Relaxed crystal structures

Y2MoN3 (Cmcm), relaxed in r2SCAN:
{"group": "Cmcm", "cell": {"a": 14.107, "b": 4.755, "c": 4.728}, "sites": [["Y", "8g", 0.1613, 0.2463, 0.25], ["Mo", "4c", 0, 0.714, 0.25], ["N", "4c", 0, 0.2486, 0.25], ["N", "8g", 0.1594, 0.7431, 0.25]]}

Y2MoN3 (Pnma), relaxed in r2SCAN:
{"group": "Pnma", "cell": {"a": 7.492, "b": 3.273, "c": 12.567}, "sites": [["Y", "4c", 0.3545, 0.25, 0.7205], ["Y", "4c", 0.3424, 0.25, 0.43], ["Mo", "4c", 0.4325, 0.25, 0.0735], ["N", "4c", 0.3871, 0.25, 0.246], ["N", "4c", 0.153, 0.25, 0.07], ["N", "4c", -0.1142, 0.25, 0.5959]]}

Y2GaN3 (Pnma), relaxed in r2SCAN:
{"group": "Pnma", "cell": {"a": 6.985, "b": 3.329, "c": 13.374}, "sites": [["Y", "4c", 0.3957, 0.25, 0.7215], ["Y", "4c", 0.3007, 0.25, 0.4468], ["Ga", "4c", 0.399, 0.25, 0.1182], ["N", "4c", 0.3459, 0.25, 0.266], ["N", "4c", 0.138, 0.25, 0.0689], ["N", "4c", -0.048, 0.25, 0.5999]]}

Y2MoN3 (C2/c), relaxed in r2SCAN:
{"group": "C2/c", "cell": {"a": 5.241, "b": 10.648, "c": 12.007, "beta": 83.52}, "sites": [["Y", "8f", 0.2286, 0.3924, 0.0721], ["Y", "8f", 0.2197, 0.7028, 0.1374], ["Mo", "8f", 0.2015, 0.0098, 0.1723], ["N", "4e", 0, 0.8599, 0.25], ["N", "4e", 0, 0.5216, 0.25], ["N", "8f", 0.1901, 0.1829, 0.119], ["N", "8f", 0.2545, 0.9027, 0.035]]}

Y2MoN3 (P21/m), relaxed in r2SCAN:
{"group": "P2_1/m", "cell": {"a": 5.765, "b": 3.261, "c": 8.394, "beta": 102.89}, "sites": [["Y", "2e", 0.6367, 0.75, 0.1863], ["Y", "2e", 0.2339, 0.75, 0.4456], ["Mo", "2e", 0.1028, 0.25, 0.1158], ["N", "2e", 0.4336, 0.25, 0.3211], ["N", "2e", 0.9491, 0.25, 0.3205], ["N", "2e", 0.2619, 0.75, 0.0093]]}

Y2MoN3 (Pnma), relaxed in r2SCAN:
{"group": "Pnma", "cell": {"a": 16.367, "b": 3.262, "c": 5.763}, "sites": [["Y", "4c", 0.0932, 0.75, 0.5755], ["Y", "4c", 0.2228, 0.75, 0.0871], ["Mo", "4c", 0.0579, 0.25, 0.0652], ["N", "4c", 0.1606, 0.25, 0.3293], ["N", "4c", 0.1602, 0.25, 0.8447], ["N", "4c", 0.0046, 0.75, 0.2587]]}

Y2MoN3 (Pm), relaxed in r2SCAN:
{"group": "Pm", "cell": {"a": 5.794, "b": 3.279, "c": 48.774, "beta": 91.01}, "sites": [["Y", "1a", 0.417, 0, 0.9689], ["Mo", "1b", 0.9275, 0.5, 0.9793], ["N", "1a", 0.7385, 0, 0.9975], ["N", "1b", 0.2533, 0.5, 0.001], ["Mo", "1a", 0.0604, 0, 0.0185], ["Y", "1b", 0.5796, 0.5, 0.0307], ["N", "1a", 0.3453, 0, 0.053], ["N", "1a", 0.8447, 0, 0.0527], ["Y", "1b", 0.088, 0.5, 0.0748], ["Mo", "1a", 0.5736, 0, 0.0867], ["N", "1b", 0.7711, 0.5, 0.1046], ["N", "1a", 0.2583, 0, 0.108], ["Mo", "1b", 0.4551, 0.5, 0.1257], ["Y", "1a", 0.9403, 0, 0.1375], ["N", "1b", 0.1826, 0.5, 0.1598], ["N", "1b", 0.6828, 0.5, 0.1597], ["Y", "1a", 0.447, 0, 0.1819], ["Mo", "1b", 0.9649, 0.5, 0.1937], ["N", "1a", 0.7731, 0, 0.2116], ["N", "1b", 0.2868, 0.5, 0.2149], ["Mo", "1a", 0.0952, 0, 0.2327], ["Y", "1b", 0.6132, 0.5, 0.2445], ["N", "1a", 0.3776, 0, 0.2667], ["N", "1a", 0.8776, 0, 0.2667], ["Y", "1b", 0.1199, 0.5, 0.2889], ["Mo", "1a", 0.6053, 0, 0.3007], ["N", "1b", 0.8023, 0.5, 0.3186], ["N", "1a", 0.2897, 0, 0.3219], ["Mo", "1b", 0.4866, 0.5, 0.3398], ["Y", "1a", 0.9721, 0, 0.3515], ["N", "1b", 0.2145, 0.5, 0.3737], ["N", "1b", 0.7144, 0.5, 0.3737], ["Y", "1a", 0.4786, 0, 0.3959], ["Mo", "1b", -0.0033, 0.5, 0.4077], ["N", "1a", 0.8053, 0, 0.4255], ["N", "1b", 0.3188, 0.5, 0.4288], ["Mo", "1a", 0.1271, 0, 0.4467], ["Y", "1b", 0.6448, 0.5, 0.4586], ["N", "1a", 0.4078, 0, 0.4807], ["N", "1a", 0.9081, 0, 0.4806], ["Y", "1b", 0.1482, 0.5, 0.5027], ["Mo", "1a", 0.633, 0, 0.5148], ["N", "1b", 0.8304, 0.5, 0.5326], ["N", "1a", 0.3176, 0, 0.5358], ["Mo", "1b", 0.5086, 0.5, 0.554], ["Y", "1a", 0.0022, 0, 0.5645], ["N", "1b", 0.2569, 0.5, 0.5863], ["N", "1b", 0.7331, 0.5, 0.5883], ["Y", "1a", 0.5008, 0, 0.6126], ["Y", "1b", 0.0062, 0.5, 0.6229], ["N", "1a", 0.854, 0, 0.6482], ["N", "1b", 0.3532, 0.5, 0.6484], ["Y", "1a", 0.1928, 0, 0.6782], ["Y", "1b", 0.6815, 0.5, 0.6775], ["N", "1a", 0.5274, 0, 0.7072], ["N", "1b", 0.0269, 0.5, 0.7075], ["Y", "1a", 0.863, 0, 0.7368], ["Y", "1b", 0.3632, 0.5, 0.7373], ["N", "1a", 0.2004, 0, 0.7666], ["N", "1b", 0.7005, 0.5, 0.7666], ["Y", "1a", 0.5378, 0, 0.7964], ["Y", "1b", 0.0376, 0.5, 0.7959], ["N", "1a", 0.8733, 0, 0.826], ["N", "1b", 0.3742, 0.5, 0.8256], ["Y", "1a", 0.2078, 0, 0.855], ["Y", "1b", 0.7195, 0.5, 0.8557], ["N", "1a", 0.5471, 0, 0.8851], ["N", "1b", 0.0475, 0.5, 0.8846], ["Y", "1b", 0.3953, 0.5, 0.9104], ["Y", "1a", 0.8987, 0, 0.9207], ["N", "1b", 0.1412, 0.5, 0.9463], ["N", "1b", 0.665, 0.5, 0.9455]]}

Y2MoN3 (P-1), relaxed in r2SCAN:
{"group": "P-1", "cell": {"a": 6.575, "b": 6.632, "c": 8.099, "alpha": 89.39, "beta": 90.03, "gamma": 119.78}, "sites": [["Mo", "2i", 0.2097, 0.2138, -0.0039], ["Mo", "2i", 0.2484, 0.7935, 0.0044], ["N", "2i", 0.42, 0.5995, 0.1359], ["N", "2i", 0.9252, 0.5943, 0.1439], ["N", "2i", 0.4131, 0.0844, 0.1509], ["N", "2i", 0.9194, 0.0797, 0.1635], ["Y", "2i", 0.5844, 0.4198, 0.3104], ["Y", "2i", 0.0879, 0.4243, 0.3189], ["Y", "2i", 0.5829, 0.9158, 0.3257], ["Y", "2i", 0.0846, 0.9186, 0.3321], ["N", "2i", 0.2531, 0.2542, 0.4989], ["N", "2i", 0.2497, 0.7472, 0.5029]]}

Y2MoN3 (Immm), relaxed in r2SCAN:
{"group": "Immm", "cell": {"a": 3.893, "b": 3.341, "c": 12.522}, "sites": [["Y", "4i", 0, 0, 0.3495], ["Mo", "2a", 0, 0, 0], ["N", "4i", 0, 0, 0.1633], ["N", "2b", 0.5, 0, 0]]}

Y2MoN3 (C2/m), relaxed in r2SCAN:
{"group": "C2/m", "cell": {"a": 5.069, "b": 12.72, "c": 5.076, "beta": 97.61}, "sites": [["Y", "8j", 0.2322, 0.3457, 0.2632], ["Mo", "4i", 0.1887, 0, 0.19], ["N", "8j", 0.2486, 0.1634, 0.2527], ["N", "2b", 0, 0.5, 0], ["N", "2c", 0, 0, 0.5]]}

Y2MoN3 (C2/m), relaxed in r2SCAN:
{"group": "C2/m", "cell": {"a": 13.177, "b": 3.842, "c": 6.631, "beta": 104.64}, "sites": [["Y", "4i", 0.3502, 0, 0.427], ["Y", "4i", 0.66, 0, 0.0832], ["Mo", "4i", 0, 0, 0.1941], ["N", "4i", 0.5034, 0, 0.241], ["N", "4i", 0.1673, 0, 0.3322], ["N", "4i", 0.8406, 0, 0.1719]]}

Y2MoN3 (Pmc21), relaxed in r2SCAN:
{"group": "Pmc2_1", "cell": {"a": 3.253, "b": 16.402, "c": 5.764}, "sites": [["N", "2a", 0, 0.0003, 0.335], ["Y", "2b", 0.5, 0.0662, 0.0752], ["Mo", "2a", 0, 0.101, 0.5604], ["N", "2b", 0.5, 0.155, 0.7543], ["N", "2a", 0, 0.1646, 0.239], ["Mo", "2b", 0.5, 0.2171, 0.4322], ["Y", "2a", 0, 0.2531, 0.921], ["N", "2b", 0.5, 0.3198, 0.1672], ["N", "2b", 0.5, 0.3199, 0.6548], ["Y", "2a", 0, 0.3807, 0.4104], ["Y", "2b", 0.5, 0.4382, 0.9119], ["N", "2a", 0, 0.4999, 0.1602]]}

La2MoN3 (P21/m), relaxed in r2SCAN:
{"group": "P2_1/m", "cell": {"a": 6.065, "b": 3.428, "c": 8.846, "beta": 103.33}, "sites": [["La", "2e", 0.6333, 0.75, 0.1806], ["La", "2e", 0.2313, 0.75, 0.4428], ["Mo", "2e", 0.1017, 0.25, 0.1128], ["N", "2e", 0.4211, 0.25, 0.3127], ["N", "2e", 0.9505, 0.25, 0.3042], ["N", "2e", 0.2376, 0.75, 0.0192]]}

La2MoN3 (C2/m), relaxed in r2SCAN:
{"group": "C2/m", "cell": {"a": 5.32, "b": 13.295, "c": 5.32, "beta": 96.1}, "sites": [["La", "8j", 0.2334, 0.3493, 0.2607], ["Mo", "4i", 0.1898, 0, 0.1918], ["N", "8j", 0.244, 0.1558, 0.2475], ["N", "2b", 0, 0.5, 0], ["N", "2c", 0, 0, 0.5]]}

Y2MoN3 (C2/m), relaxed in r2SCAN:
{"group": "C2/m", "cell": {"a": 11.251, "b": 3.278, "c": 8.987, "beta": 111.13}, "sites": [["Y", "4i", 0.0115, 0, 0.7127], ["Y", "4i", 0.3408, 0, 0.9208], ["Mo", "4i", 0.298, 0, 0.4197], ["N", "2a", 0, 0, 0], ["N", "2d", 0, 0.5, 0.5], ["N", "4i", 0.3242, 0, 0.1811], ["N", "4i", 0.3358, 0, 0.6658]]}

Y2ScN3 (Pnma), relaxed in r2SCAN:
{"group": "Pnma", "cell": {"a": 16.968, "b": 3.357, "c": 5.791}, "sites": [["Y", "4c", 0.0954, 0.75, 0.5918], ["Y", "4c", 0.2251, 0.75, 0.101], ["Sc", "4c", 0.068, 0.25, 0.1033], ["N", "4c", 0.161, 0.25, 0.3566], ["N", "4c", 0.1673, 0.25, 0.8589], ["N", "4c", 0.0061, 0.75, 0.2367]]}

Y2ScN3 (C2/m), relaxed in r2SCAN:
{"group": "C2/m", "cell": {"a": 11.59, "b": 3.38, "c": 9.234, "beta": 113.42}, "sites": [["Y", "4i", 0.007, 0, 0.7144], ["Y", "4i", 0.3412, 0, 0.924], ["Sc", "4i", 0.3019, 0, 0.3985], ["N", "2a", 0, 0, 0], ["N", "2d", 0, 0.5, 0.5], ["N", "4i", 0.3258, 0, 0.1711], ["N", "4i", 0.3213, 0, 0.653]]}
